Relaxed point defects in USrO4 (Cmmm)

Each is one defect in a periodic cell, named by the atoms that it adds and removes. Nearby atoms may have rearranged, and its site needn't be the most stable one. Unless it was free, the lattice is the bulk crystal's, which may come from another functional.

One interstitial He atom (HeO32Sr8U8), relaxed in r2SCAN with the lattice free:
49
Lattice="-7.237 -0.0373 -7.1455 7.237 0.0373 -7.1455 -0.0389 -7.5871 7.1455" pbc="T T T"
O -0.004 -1.238 -12.536
O -1.901 -0.043 -10.657
Sr 0.07 -3.738 -8.95
O 0.128 -1.24 -8.948
Sr -3.708 -0.075 -8.95
Sr 3.533 -0.019 -8.95
O 5.389 0.007 -7.279
O -1.737 -3.769 -7.243
O -1.901 -0.043 -7.243
O 1.604 -3.927 -7.038
O -0.138 -6.267 -5.359
O -3.539 -5.132 -5.399
O 3.698 -5.095 -5.359
O -3.634 -2.574 -5.36
O 3.603 -2.537 -5.39
O -0.004 -1.238 -5.36
Sr 3.781 -0.021 -5.405
Sr -0.182 -3.754 -5.349
Sr -3.456 -0.058 -5.349
O 1.914 -7.513 -3.667
O -5.633 -3.965 -3.715
O 1.646 -3.849 -3.667
U -0.014 -7.551 -3.591
U -3.714 -3.889 -3.592
U 3.574 -3.811 -3.591
O -1.79 -3.784 -3.475
O 5.5 -3.732 -3.511
O -1.848 -0.028 -3.475
O 0.018 -6.269 -1.805
O -3.729 -5.159 -1.806
O 3.542 -5.093 -1.805
Sr 0.066 -3.756 -1.804
O -3.96 -2.623 -1.803
O 3.471 -2.535 -1.803
He -1.819 -1.906 -1.807
O 0.322 -1.189 -1.803
O -1.79 -3.781 -0.134
U -0.014 -7.551 -0.018
U -7.2 -7.548 -0.016
U -3.714 -3.888 -0.016
U 3.574 -3.811 -0.018
O -5.281 -7.472 0.107
O 1.914 -7.513 0.059
O 1.646 -3.849 0.059
O -0.138 -6.267 1.746
Sr -0.182 -3.754 1.74
O 1.956 -7.434 3.43
U 0.037 -7.51 3.554
O 0.052 -6.24 5.34
